Relaxed point defects in AsP3B4 (Pmn21)

Each is one defect in a periodic cell, named by the atoms that it adds and removes. Nearby atoms may have rearranged, and its site needn't be the most stable one. Unless it was free, the lattice is the bulk crystal's, which may come from another functional.

One interstitial As atom (As9B32P24, charge +3), loosely relaxed in r2SCAN:
65
Lattice="6.466 5.5992 -5.3642 6.466 -5.5992 -5.3642 -6.466 5.5992 -5.3642" pbc="T T T"
B 6.466 4.704 -13.977
P 4.867 3.75 -13.387
P 8.065 3.749 -13.388
As 3.234 6.565 -13.379
B 6.467 1.05 -11.401
B 4.796 3.723 -11.415
B 8.137 3.722 -11.415
B 1.763 3.751 -11.395
B 1.684 9.328 -11.423
B 3.282 0.924 -11.322
B 9.651 0.923 -11.322
B 3.234 6.549 -11.305
P 4.861 1.907 -10.704
P 8.073 1.906 -10.703
P 3.29 4.7 -10.681
As 6.467 4.681 -10.718
P 1.632 7.522 -10.7
As 0 10.226 -10.675
P 1.72 1.852 -10.632
As -0.001 4.846 -10.609
B 3.144 -0.939 -8.767
B 9.787 -0.941 -8.768
B -1.553 1.932 -8.679
B 1.554 1.932 -8.68
B 4.897 1.923 -8.731
B 8.036 1.923 -8.73
B 3.239 4.615 -8.716
B 6.466 4.62 -8.663
B -1.555 7.529 -8.726
B 1.555 7.529 -8.726
B 6.466 -0.838 -8.643
B -0.001 4.723 -8.557
P 4.741 -1.789 -8.116
P 8.191 -1.791 -8.112
P 0.001 0.975 -8.015
As 3.231 0.967 -8.014
P 6.466 1.014 -8.029
P 4.841 3.732 -8.024
P 8.09 3.732 -8.024
P -1.621 3.759 -8.01
P 1.621 3.759 -8.012
As -3.213 6.554 -8.02
P 0 6.604 -8.013
As 3.214 6.553 -8.021
As 6.459 -2.722 -6.801
B 6.466 1.112 -6.065
B 4.783 3.728 -6.059
B 6.468 -4.654 -6.009
B 4.701 -1.846 -6.028
B 0 1.03 -6.04
B -1.673 3.73 -6.034
B 1.673 3.729 -6.035
B 3.233 0.95 -5.941
P -1.615 1.903 -5.361
P 1.615 1.903 -5.359
P -3.24 4.669 -5.36
As 0.001 4.704 -5.356
P 3.24 4.668 -5.36
P 4.747 -3.75 -5.265
P 3.174 -0.898 -5.315
P 4.834 1.922 -5.336
B 3.226 -0.984 -3.351
B -1.591 1.908 -3.385
B 1.592 1.908 -3.384
P 0.002 0.868 -2.746

One interstitial As atom (As9B32P24, charge -1), loosely relaxed in r2SCAN:
65
Lattice="6.466 5.5992 -5.3642 6.466 -5.5992 -5.3642 -6.466 5.5992 -5.3642" pbc="T T T"
B 6.397 4.544 -14.021
P 4.8 3.659 -13.377
P 8.055 3.689 -13.429
B 6.444 1.018 -11.452
B 8.11 3.689 -11.46
B 3.217 0.888 -11.369
B 1.638 3.689 -11.399
B 4.765 3.683 -11.414
B 1.671 9.29 -11.447
B 9.692 0.939 -11.317
B 3.212 6.516 -11.313
P 1.576 1.81 -10.819
P 4.821 1.867 -10.737
P 8.059 1.881 -10.74
P 3.216 4.635 -10.703
As 6.455 4.662 -10.733
P 1.596 7.471 -10.735
B 1.396 1.573 -8.957
B 3.208 -1.042 -8.771
B -1.633 1.869 -8.772
B 4.873 1.909 -8.768
B 7.976 1.897 -8.762
B -0.3 4.78 -8.804
B -1.619 7.479 -8.764
B 1.531 7.472 -8.759
B 6.443 -0.892 -8.654
B 3.429 4.721 -8.749
B 6.52 4.681 -8.668
B 9.723 -0.983 -8.643
P 4.84 -1.867 -8.078
P -0.104 0.774 -8.098
As 3.162 0.939 -8.075
P 6.423 0.971 -8.076
As 0.62 3.219 -8.076
P -1.796 3.735 -8.093
P 8.049 3.715 -8.065
P 4.961 3.757 -8.067
P -0.044 6.549 -8.069
P 8.07 -1.868 -8.03
As 9.644 0.941 -8.015
As 3.251 6.593 -8.042
P 2.587 3.602 -7.524
B 6.418 -4.617 -6.114
B 4.757 -1.896 -6.112
B -0.008 1.015 -6.114
B 6.441 1.032 -6.108
B -1.692 3.717 -6.11
B 4.797 3.705 -6.071
B 3.198 0.909 -5.987
B 1.813 3.787 -5.81
P 4.829 -3.708 -5.384
P 3.187 -0.967 -5.402
As 6.4 -0.899 -5.434
P -1.624 1.89 -5.399
P 4.82 1.877 -5.391
P -3.247 4.628 -5.374
As 6.467 4.636 -5.367
As 0.006 4.688 -5.378
P 1.613 1.888 -5.328
P 3.321 4.713 -5.203
B 3.112 -1.037 -3.435
B -1.541 1.939 -3.418
B 1.541 1.891 -3.364
P -0.02 0.949 -2.713
As 3.201 0.887 -2.709

One interstitial As atom (As9B32P24, charge -3), loosely relaxed in r2SCAN:
65
Lattice="6.466 5.5992 -5.3642 6.466 -5.5992 -5.3642 -6.466 5.5992 -5.3642" pbc="T T T"
B 6.442 4.841 -13.796
P 4.853 3.767 -13.402
P 8.064 3.756 -13.361
As 3.251 6.558 -13.381
B 2.121 9.017 -11.613
B 6.47 1.021 -11.451
B 4.817 3.691 -11.408
B 8.131 3.68 -11.387
B 1.714 3.829 -11.436
B 9.723 0.932 -11.306
B 3.213 0.953 -11.313
B 3.375 6.472 -11.304
P 4.867 1.875 -10.731
P 8.074 1.863 -10.724
P 1.645 2.053 -10.722
As -0.005 4.718 -10.709
P 3.288 4.656 -10.733
As 6.476 4.711 -10.653
P 1.78 7.366 -10.732
As 0.539 -0.24 -10.264
B 4.898 1.916 -8.757
B 8.031 1.901 -8.755
B 3.215 4.613 -8.78
B -1.578 7.542 -8.77
B 1.573 7.535 -8.761
B 3.211 -0.99 -8.742
B 9.711 -0.981 -8.742
B -1.566 1.969 -8.705
B 1.551 1.98 -8.717
B 6.462 -0.86 -8.644
B -0.001 4.714 -8.626
B 6.473 4.687 -8.519
P 4.763 3.726 -8.061
P 8.188 3.706 -8.061
P -0.002 6.597 -8.086
P 4.843 -1.83 -8.027
P 8.084 -1.813 -8.034
As 3.201 0.961 -8.042
P 6.463 1.005 -8.03
P -1.624 3.783 -8.016
P 1.626 3.794 -8.015
As -3.241 6.563 -8.028
As 3.245 6.557 -8.025
P -0.013 1.087 -7.904
B 4.476 3.52 -6.187
B 4.762 -1.826 -6.054
B 6.464 1.06 -6.056
B 6.447 -4.293 -6.046
B 3.104 0.87 -5.954
B 0.008 1.108 -5.952
B -1.674 3.749 -6.039
B 1.692 3.757 -6.032
As 6.462 3.438 -5.849
P 3.196 -0.948 -5.367
P 4.679 1.79 -5.37
P -3.239 4.659 -5.354
As 0.006 4.688 -5.365
P 4.818 -3.619 -5.33
P -1.594 1.933 -5.318
P 1.612 1.929 -5.317
P 3.246 4.662 -5.345
B 3.261 -0.982 -3.417
B -1.551 1.942 -3.344
B 1.555 1.944 -3.343
P 0.001 1.005 -2.623

One interstitial As atom (As9B32P24, charge +2, atomic moments summing to 0.5 μB), loosely relaxed in r2SCAN:
65
Lattice="6.466 5.5992 -5.3642 6.466 -5.5992 -5.3642 -6.466 5.5992 -5.3642" pbc="T T T"
B 6.465 4.699 -13.983
P 4.873 3.752 -13.391
P 8.059 3.752 -13.392
As 3.232 6.557 -13.384
B 6.466 1.054 -11.408
B 1.833 3.709 -11.405
B 4.803 3.72 -11.415
B 8.128 3.721 -11.416
B 1.691 9.322 -11.426
B 3.294 0.91 -11.315
B 9.639 0.912 -11.314
B 3.235 6.544 -11.311
P 4.867 1.905 -10.705
P 8.066 1.906 -10.705
P 3.301 4.698 -10.68
As 6.467 4.683 -10.71
P 1.642 7.527 -10.705
As 0 10.219 -10.687
P 1.722 1.816 -10.639
As -0.003 4.899 -10.598
B 3.138 -0.956 -8.772
B 9.794 -0.955 -8.772
B -1.56 1.926 -8.69
B 1.561 1.926 -8.689
B 4.901 1.925 -8.733
B 8.032 1.925 -8.734
B 3.24 4.614 -8.715
B -1.555 7.533 -8.73
B 1.555 7.533 -8.731
B 6.466 -0.851 -8.632
B -0.001 4.724 -8.555
B 6.466 4.659 -8.649
P 4.731 -1.802 -8.117
P 8.2 -1.801 -8.119
P 0 0.974 -8.024
As 3.234 0.957 -8.02
P 6.467 1.011 -8.035
P 4.847 3.736 -8.025
P 8.085 3.736 -8.025
P -1.624 3.751 -8.015
P 1.624 3.751 -8.015
As -3.214 6.555 -8.02
P 0 6.608 -8.015
As 3.214 6.554 -8.02
As 6.469 -2.587 -6.686
B 6.466 1.142 -6.072
B 4.775 3.724 -6.061
B 6.466 -4.642 -6.009
B 4.635 -1.888 -6.043
B 0 1.028 -6.046
B -1.671 3.721 -6.036
B 1.671 3.721 -6.036
B 3.231 0.945 -5.948
P -1.614 1.897 -5.358
P 1.614 1.897 -5.358
P -3.238 4.659 -5.363
As 0 4.709 -5.354
P 3.238 4.66 -5.362
P 4.747 -3.782 -5.275
P 3.165 -0.901 -5.315
P 4.824 1.928 -5.341
B 3.225 -0.985 -3.351
B -1.59 1.916 -3.385
B 1.589 1.916 -3.385
P 0 0.919 -2.712

One interstitial As atom (As9B32P24, charge -2, atomic moments summing to 0.3 μB), loosely relaxed in r2SCAN:
65
Lattice="6.466 5.5992 -5.3642 6.466 -5.5992 -5.3642 -6.466 5.5992 -5.3642" pbc="T T T"
B 6.447 4.859 -13.749
P 4.857 3.766 -13.402
P 8.065 3.754 -13.362
As 3.257 6.549 -13.398
B 1.906 9.05 -11.589
B 6.474 1.015 -11.458
B 4.814 3.686 -11.412
B 8.136 3.676 -11.392
B 1.727 3.836 -11.445
B 3.212 0.95 -11.319
B 9.732 0.929 -11.313
B 3.378 6.469 -11.321
P 1.774 7.331 -10.753
P 4.871 1.866 -10.738
P 8.078 1.853 -10.731
P 1.656 2.068 -10.735
As -0.003 4.693 -10.721
P 3.297 4.661 -10.733
As 6.477 4.71 -10.681
As 0.565 -0.137 -10.208
B 3.206 -0.993 -8.752
B 9.719 -0.984 -8.752
B 4.907 1.901 -8.766
B 8.025 1.885 -8.765
B 3.239 4.622 -8.768
B -1.575 7.531 -8.781
B 1.573 7.525 -8.774
B -1.565 1.968 -8.71
B 1.551 1.983 -8.72
B 6.464 -0.877 -8.647
B -0.001 4.715 -8.638
B 6.471 4.698 -8.572
As 3.199 0.954 -8.057
P 4.812 3.72 -8.082
P 8.127 3.703 -8.091
P -0.001 6.59 -8.088
P 4.839 -1.83 -8.031
P 8.094 -1.815 -8.041
P 6.463 0.981 -8.042
P -1.626 3.78 -8.023
P 1.631 3.794 -8.019
As -3.243 6.563 -8.026
As 3.25 6.56 -8.024
P -0.017 1.102 -7.88
B 4.603 3.538 -6.188
B 6.449 -4.281 -6.068
B 4.757 -1.826 -6.056
B 6.463 1.009 -6.068
B 3.108 0.868 -5.973
B -1.68 3.749 -6.044
B 1.697 3.756 -6.039
B 0.004 1.127 -5.942
As 6.453 3.483 -5.5
P 3.19 -0.946 -5.367
P 4.696 1.76 -5.391
P -3.277 4.65 -5.368
As 0.003 4.688 -5.366
P 3.274 4.657 -5.359
P 4.819 -3.618 -5.335
P -1.603 1.939 -5.314
P 1.62 1.932 -5.318
B 3.234 -0.977 -3.402
B -1.557 1.945 -3.345
B 1.563 1.944 -3.347
P 0.003 1.009 -2.638

One interstitial B atom (As8B33P24, charge +3), loosely relaxed in r2SCAN:
65
Lattice="6.466 5.5992 -5.3642 6.466 -5.5992 -5.3642 -6.466 5.5992 -5.3642" pbc="T T T"
B 6.467 4.571 -14.001
P 4.827 3.686 -13.401
P 8.106 3.684 -13.401
B 6.466 1.023 -11.435
B 1.689 3.749 -11.449
B 4.785 3.698 -11.43
B 8.148 3.696 -11.43
B 1.677 9.302 -11.443
B 3.267 0.87 -11.346
B 9.664 0.87 -11.346
B 3.246 6.538 -11.335
P 1.703 1.927 -10.793
P 4.855 1.873 -10.722
P 8.076 1.872 -10.722
As 0 4.656 -10.705
P 3.246 4.655 -10.731
As 6.466 4.658 -10.728
P 1.615 7.468 -10.722
As 0 10.218 -10.705
B -0.004 1.774 -9.688
B 3.212 -1.013 -8.764
B 9.72 -1.013 -8.765
B -1.519 1.942 -8.783
B 1.515 1.942 -8.784
B 4.909 1.893 -8.753
B 8.023 1.893 -8.752
B 3.236 4.559 -8.763
B -1.573 7.478 -8.752
B 1.573 7.477 -8.752
B 6.466 -0.919 -8.653
B 0 4.719 -8.634
B 6.466 4.696 -8.632
P 4.839 -1.846 -8.05
P 8.094 -1.847 -8.051
As 3.23 0.929 -8.051
As 9.703 0.929 -8.051
P 0.002 0.794 -7.999
P 6.466 0.946 -8.035
P 4.854 3.725 -8.047
P 8.08 3.726 -8.047
P -1.596 3.767 -8.022
P 1.597 3.767 -8.023
As -3.226 6.507 -8.048
As 3.227 6.506 -8.049
P 0 6.581 -8.04
B 4.777 -1.849 -6.085
B 6.467 1.014 -6.067
B -1.662 3.708 -6.056
B 1.663 3.708 -6.056
B 4.79 3.701 -6.078
B 6.466 -4.575 -6.015
B 3.219 0.938 -5.971
B 0 1.026 -6.024
P 4.763 -3.672 -5.431
P 3.219 -0.944 -5.367
P -1.617 1.889 -5.354
P 1.617 1.89 -5.354
P 4.851 1.869 -5.359
P -3.232 4.618 -5.366
P 3.233 4.618 -5.366
As 0 4.682 -5.356
B 3.231 -1.04 -3.399
B -1.574 1.904 -3.372
B 1.574 1.903 -3.372
P 0 0.992 -2.677

One interstitial B atom (As8B33P24, charge +2, atomic moments summing to 0.6 μB), loosely relaxed in r2SCAN:
65
Lattice="6.466 5.5992 -5.3642 6.466 -5.5992 -5.3642 -6.466 5.5992 -5.3642" pbc="T T T"
B 6.466 4.587 -14.009
P 4.833 3.689 -13.403
P 8.099 3.689 -13.403
B 6.466 1.013 -11.44
B 1.677 3.746 -11.449
B 4.787 3.694 -11.429
B 8.145 3.694 -11.429
B 1.685 9.288 -11.439
B 3.265 0.877 -11.342
B 9.667 0.876 -11.342
B 3.245 6.519 -11.332
P 1.693 1.931 -10.782
P 4.858 1.874 -10.726
P 8.075 1.874 -10.726
P 3.245 4.649 -10.73
As 0 4.682 -10.717
As 6.466 4.664 -10.723
P 1.622 7.471 -10.73
As 0 10.209 -10.718
B -0.001 1.771 -9.683
B 3.22 -1.017 -8.757
B 9.712 -1.017 -8.757
B 4.904 1.899 -8.752
B 8.028 1.899 -8.752
B -1.536 1.955 -8.774
B 1.535 1.955 -8.774
B 3.238 4.58 -8.755
B -1.567 7.485 -8.754
B 1.567 7.484 -8.754
B 6.466 -0.905 -8.652
B 0 4.711 -8.639
B 6.466 4.691 -8.622
P 4.851 -1.855 -8.055
P 8.082 -1.855 -8.055
As 3.226 0.915 -8.051
As 9.706 0.915 -8.051
As 3.232 6.518 -8.051
P 0 6.569 -8.05
P 0.001 0.815 -8.006
P 6.466 0.955 -8.042
P 4.847 3.719 -8.047
P 8.085 3.72 -8.047
P -1.606 3.76 -8.03
P 1.606 3.76 -8.03
B 4.789 -1.853 -6.085
B 6.466 1.018 -6.07
B -1.668 3.706 -6.058
B 1.668 3.706 -6.057
B 4.781 3.688 -6.075
B 6.466 -4.611 -6.005
B 3.22 0.919 -5.967
B 0 1.029 -6.024
P 4.774 -3.668 -5.418
P 3.222 -0.95 -5.366
P -1.622 1.889 -5.356
P 1.623 1.889 -5.356
P 4.844 1.871 -5.366
P -3.234 4.627 -5.365
P 3.234 4.626 -5.365
As 0 4.679 -5.36
B 3.228 -1.019 -3.391
B -1.563 1.908 -3.369
B 1.563 1.908 -3.369
As 3.234 0.919 -2.687
P 0 0.979 -2.673

P in place of one B atom (As8B31P25, charge +2), loosely relaxed in r2SCAN:
64
Lattice="6.466 5.5992 -5.3642 6.466 -5.5992 -5.3642 -6.466 5.5992 -5.3642" pbc="T T T"
B 6.464 4.687 -14.013
P 4.843 3.746 -13.405
P 8.085 3.746 -13.405
B 6.464 1.033 -11.399
B 1.707 3.68 -11.449
B 4.793 3.706 -11.428
B 8.135 3.705 -11.429
B 1.669 9.31 -11.431
B 3.237 0.913 -11.324
B 9.691 0.913 -11.325
B 3.23 6.513 -11.324
P 1.618 1.865 -10.733
P 4.837 1.888 -10.717
P 8.091 1.887 -10.717
P 3.239 4.645 -10.732
As 6.465 4.672 -10.722
P 1.622 7.488 -10.734
As -0.002 10.273 -10.722
B 3.232 -1.008 -8.754
B 9.696 -1.008 -8.753
B -1.565 1.863 -8.758
B 1.561 1.863 -8.757
B 3.263 4.594 -8.758
B -1.589 7.525 -8.759
B 1.585 7.525 -8.759
B 4.903 1.908 -8.747
B 8.026 1.908 -8.746
P -0.002 4.695 -8.671
B 6.464 -0.916 -8.649
B 6.464 4.694 -8.649
P 4.837 -1.886 -8.064
P 8.092 -1.886 -8.063
P 6.464 0.973 -8.067
P -0.002 0.949 -8.037
As 3.249 0.919 -8.035
As 9.68 0.919 -8.035
P -1.761 3.629 -7.996
P 1.757 3.629 -7.995
P 4.868 3.729 -8.043
P 8.061 3.729 -8.043
As -3.236 6.527 -8.032
As 3.232 6.527 -8.032
P -0.002 6.738 -7.997
B 6.464 -4.591 -6.068
B 4.756 -1.919 -6.085
B -0.002 1.01 -6.063
B 6.464 1.054 -6.089
B 4.793 3.711 -6.066
B 3.232 0.914 -5.959
B -1.69 3.691 -6.033
B 1.686 3.691 -6.033
As 6.464 -0.926 -5.562
P 4.844 -3.734 -5.37
P 3.224 -0.955 -5.369
P -1.619 1.862 -5.353
P 1.616 1.862 -5.352
P 4.84 1.889 -5.369
P -3.245 4.649 -5.358
P 3.241 4.649 -5.358
As -0.002 4.672 -5.373
B 3.199 -1.004 -3.394
B -1.56 1.888 -3.382
B 1.556 1.888 -3.381
P -0.002 0.957 -2.679

P in place of one B atom (As8B31P25, charge +1, atomic moments summing to 0.4 μB), loosely relaxed in r2SCAN:
64
Lattice="6.466 5.5992 -5.3642 6.466 -5.5992 -5.3642 -6.466 5.5992 -5.3642" pbc="T T T"
B 6.464 4.693 -14.011
P 4.836 3.75 -13.407
P 8.092 3.751 -13.407
B 6.464 1.058 -11.412
B 1.697 3.683 -11.443
B 4.79 3.708 -11.433
B 8.138 3.708 -11.433
B 1.669 9.311 -11.434
B 3.237 0.912 -11.327
B 9.691 0.912 -11.327
B 3.227 6.511 -11.321
P 1.62 1.867 -10.732
P 4.837 1.892 -10.72
P 8.091 1.892 -10.72
P 3.237 4.641 -10.734
As 6.464 4.674 -10.723
P 1.619 7.491 -10.735
As -0.002 10.275 -10.725
B -1.58 1.857 -8.757
B 1.576 1.856 -8.758
B 3.283 4.586 -8.764
B -1.588 7.542 -8.762
B 1.584 7.542 -8.762
B 3.24 -1.014 -8.749
B 9.688 -1.015 -8.749
B 6.464 -0.916 -8.668
B 4.904 1.912 -8.748
B 8.024 1.912 -8.748
P -0.002 4.688 -8.579
B 6.464 4.693 -8.642
P 4.845 -1.89 -8.062
P 8.083 -1.889 -8.062
P 6.464 0.97 -8.071
As 3.252 0.915 -8.037
As 9.676 0.915 -8.037
P -0.002 0.957 -8.043
P -1.83 3.603 -7.997
P 1.827 3.602 -7.998
P 4.872 3.734 -8.045
P 8.056 3.734 -8.044
As -3.233 6.526 -8.041
As 3.229 6.526 -8.041
P -0.002 6.782 -8.006
B 6.464 -4.586 -6.065
B 4.765 -1.916 -6.079
B -0.002 1.014 -6.065
B 6.464 1.045 -6.085
B 4.793 3.712 -6.07
B 3.235 0.912 -5.957
B -1.716 3.678 -6.047
B 1.712 3.678 -6.047
As 6.465 -0.927 -5.498
P 4.842 -3.732 -5.367
P 3.225 -0.959 -5.37
P -1.622 1.862 -5.35
P 1.618 1.862 -5.351
P 4.844 1.892 -5.371
P -3.247 4.645 -5.357
P 3.243 4.645 -5.357
As -0.002 4.67 -5.42
B 3.179 -1.013 -3.399
B -1.555 1.886 -3.379
B 1.551 1.886 -3.379
P -0.002 0.954 -2.677

As in place of one B atom (As9B31P24, charge +2), loosely relaxed in r2SCAN:
64
Lattice="6.466 5.5992 -5.3642 6.466 -5.5992 -5.3642 -6.466 5.5992 -5.3642" pbc="T T T"
B 6.464 4.691 -14.011
P 4.837 3.759 -13.404
P 8.091 3.76 -13.404
B 1.711 3.675 -11.463
B 6.464 1.047 -11.392
B 4.791 3.71 -11.428
B 8.137 3.709 -11.428
B 1.667 9.311 -11.43
B 3.239 0.913 -11.324
B 9.689 0.912 -11.324
B 3.227 6.511 -11.32
P 1.619 1.865 -10.733
P 4.835 1.893 -10.713
P 8.093 1.892 -10.713
P 3.236 4.643 -10.73
As 6.465 4.673 -10.72
P 1.62 7.489 -10.733
As -0.002 10.273 -10.719
B 3.237 -1.006 -8.755
B 9.691 -1.006 -8.754
B -1.575 1.85 -8.755
B 1.571 1.85 -8.754
B 3.276 4.589 -8.755
B -1.593 7.544 -8.757
B 1.59 7.545 -8.757
B 6.464 -0.919 -8.654
B 4.903 1.913 -8.747
B 8.026 1.913 -8.747
As -0.002 4.699 -8.683
B 6.464 4.694 -8.647
P 4.832 -1.894 -8.072
P 8.097 -1.894 -8.072
P 6.464 0.979 -8.077
As 3.258 0.911 -8.033
As 9.67 0.911 -8.033
P -0.002 0.951 -8.035
P -1.81 3.596 -7.978
P 1.806 3.596 -7.979
P 4.876 3.733 -8.042
P 8.053 3.733 -8.042
As -3.231 6.524 -8.03
As 3.227 6.524 -8.03
P -0.002 6.804 -7.98
B 6.465 -4.592 -6.065
B 4.751 -1.924 -6.098
B -0.002 1.01 -6.061
B 6.464 1.059 -6.103
B 4.795 3.713 -6.066
B 3.236 0.911 -5.956
B -1.7 3.683 -6.025
B 1.696 3.683 -6.025
As 6.465 -0.928 -5.628
P 4.844 -3.735 -5.37
P 3.226 -0.956 -5.367
P 4.842 1.891 -5.369
P -3.247 4.649 -5.355
P 3.243 4.649 -5.354
As -0.002 4.671 -5.384
P -1.621 1.857 -5.348
P 1.618 1.857 -5.347
B 3.187 -1.01 -3.392
B -1.562 1.88 -3.381
B 1.558 1.88 -3.38
P -0.002 0.955 -2.676

As in place of one B atom (As9B31P24, charge +1, atomic moments summing to 0.4 μB), loosely relaxed in r2SCAN:
64
Lattice="6.466 5.5992 -5.3642 6.466 -5.5992 -5.3642 -6.466 5.5992 -5.3642" pbc="T T T"
B 6.464 4.695 -14.01
P 4.828 3.763 -13.407
P 8.1 3.764 -13.407
B 1.699 3.679 -11.458
B 6.464 1.075 -11.403
B 4.787 3.712 -11.432
B 8.142 3.712 -11.432
B 1.668 9.314 -11.434
B 3.238 0.912 -11.326
B 9.69 0.912 -11.327
B 3.225 6.51 -11.32
P 1.62 1.867 -10.732
P 4.834 1.898 -10.716
P 8.095 1.898 -10.716
P 3.233 4.64 -10.733
As 6.465 4.673 -10.722
P 1.617 7.494 -10.735
As -0.002 10.274 -10.723
B 3.246 -1.013 -8.751
B 9.682 -1.013 -8.751
B -1.589 1.84 -8.756
B 1.585 1.84 -8.756
B 3.291 4.582 -8.761
B -1.595 7.562 -8.762
B 1.59 7.562 -8.762
B 6.464 -0.918 -8.669
B 4.903 1.918 -8.748
B 8.025 1.918 -8.748
As -0.001 4.693 -8.597
B 6.464 4.693 -8.643
P 4.842 -1.899 -8.071
P 8.087 -1.899 -8.071
P 6.464 0.978 -8.08
As 3.262 0.905 -8.036
As 9.666 0.905 -8.037
P -0.002 0.956 -8.041
P -1.881 3.562 -7.975
P 1.878 3.562 -7.975
P 4.879 3.738 -8.044
P 8.05 3.738 -8.044
As -3.228 6.523 -8.038
As 3.223 6.523 -8.038
P -0.002 6.864 -7.984
B 6.464 -4.589 -6.062
B 4.763 -1.921 -6.093
B -0.002 1.012 -6.064
B 6.464 1.052 -6.1
B 4.794 3.715 -6.069
B 3.237 0.91 -5.955
B -1.723 3.669 -6.036
B 1.72 3.669 -6.037
As 6.465 -0.925 -5.564
P 4.842 -3.733 -5.368
P 3.23 -0.959 -5.369
P 4.845 1.894 -5.371
P -3.247 4.647 -5.353
P 3.244 4.647 -5.353
As -0.002 4.672 -5.423
P -1.623 1.855 -5.345
P 1.62 1.855 -5.345
B 3.172 -1.016 -3.397
B -1.557 1.877 -3.378
B 1.552 1.877 -3.378
P -0.002 0.951 -2.675

B in place of one As atom (As7B33P24, charge -1, atomic moments summing to 0.7 μB), loosely relaxed in r2SCAN:
64
Lattice="6.466 5.5992 -5.3642 6.466 -5.5992 -5.3642 -6.466 5.5992 -5.3642" pbc="T T T"
B 6.468 4.685 -14.006
P 4.846 3.713 -13.409
P 8.092 3.713 -13.409
As 3.239 6.528 -13.403
B 6.468 1.004 -11.462
B 4.761 3.693 -11.43
B 8.177 3.693 -11.43
B 1.496 3.782 -11.378
B 1.671 9.271 -11.426
B 3.215 0.923 -11.326
B 9.72 0.921 -11.326
B 3.234 6.514 -11.323
P 1.588 1.924 -10.726
P 4.847 1.871 -10.726
P 8.086 1.871 -10.727
B -0.008 4.715 -10.699
P 3.169 4.655 -10.723
As 6.467 4.677 -10.723
P 1.592 7.436 -10.727
As 0.002 10.267 -10.724
B -0.001 4.698 -8.865
B -1.556 1.906 -8.753
B 1.558 1.906 -8.752
B 3.23 4.589 -8.752
B -1.556 7.493 -8.753
B 1.559 7.494 -8.754
B 3.249 -1.013 -8.741
B 9.687 -1.013 -8.741
B 6.467 -0.909 -8.673
B 4.92 1.886 -8.739
B 8.015 1.886 -8.74
B 6.467 4.683 -8.646
P -1.582 3.741 -8.086
P 1.586 3.742 -8.086
P 0.003 6.522 -8.085
P 4.884 -1.866 -8.009
P 8.055 -1.866 -8.01
As 3.231 0.928 -8.039
P 6.47 0.922 -8.003
P 0.002 0.959 -8.048
P 4.851 3.712 -8.044
P 8.086 3.711 -8.045
As -3.234 6.528 -8.038
As 3.238 6.528 -8.039
B 6.467 -4.595 -6.066
B 0.003 1.015 -6.069
B -1.665 3.711 -6.094
B 1.67 3.71 -6.093
B 4.801 3.67 -6.061
B 4.981 -1.82 -6.01
B 6.473 0.796 -5.996
B 3.238 0.913 -5.959
P 4.876 -3.678 -5.363
P 3.299 -0.947 -5.359
P 4.878 1.833 -5.363
P -1.618 1.892 -5.363
P 1.622 1.891 -5.363
P -3.236 4.641 -5.365
P 3.238 4.639 -5.365
As 0.002 4.678 -5.372
B 3.238 -1.01 -3.389
B -1.554 1.913 -3.378
B 1.557 1.912 -3.377
P 0.002 0.954 -2.681
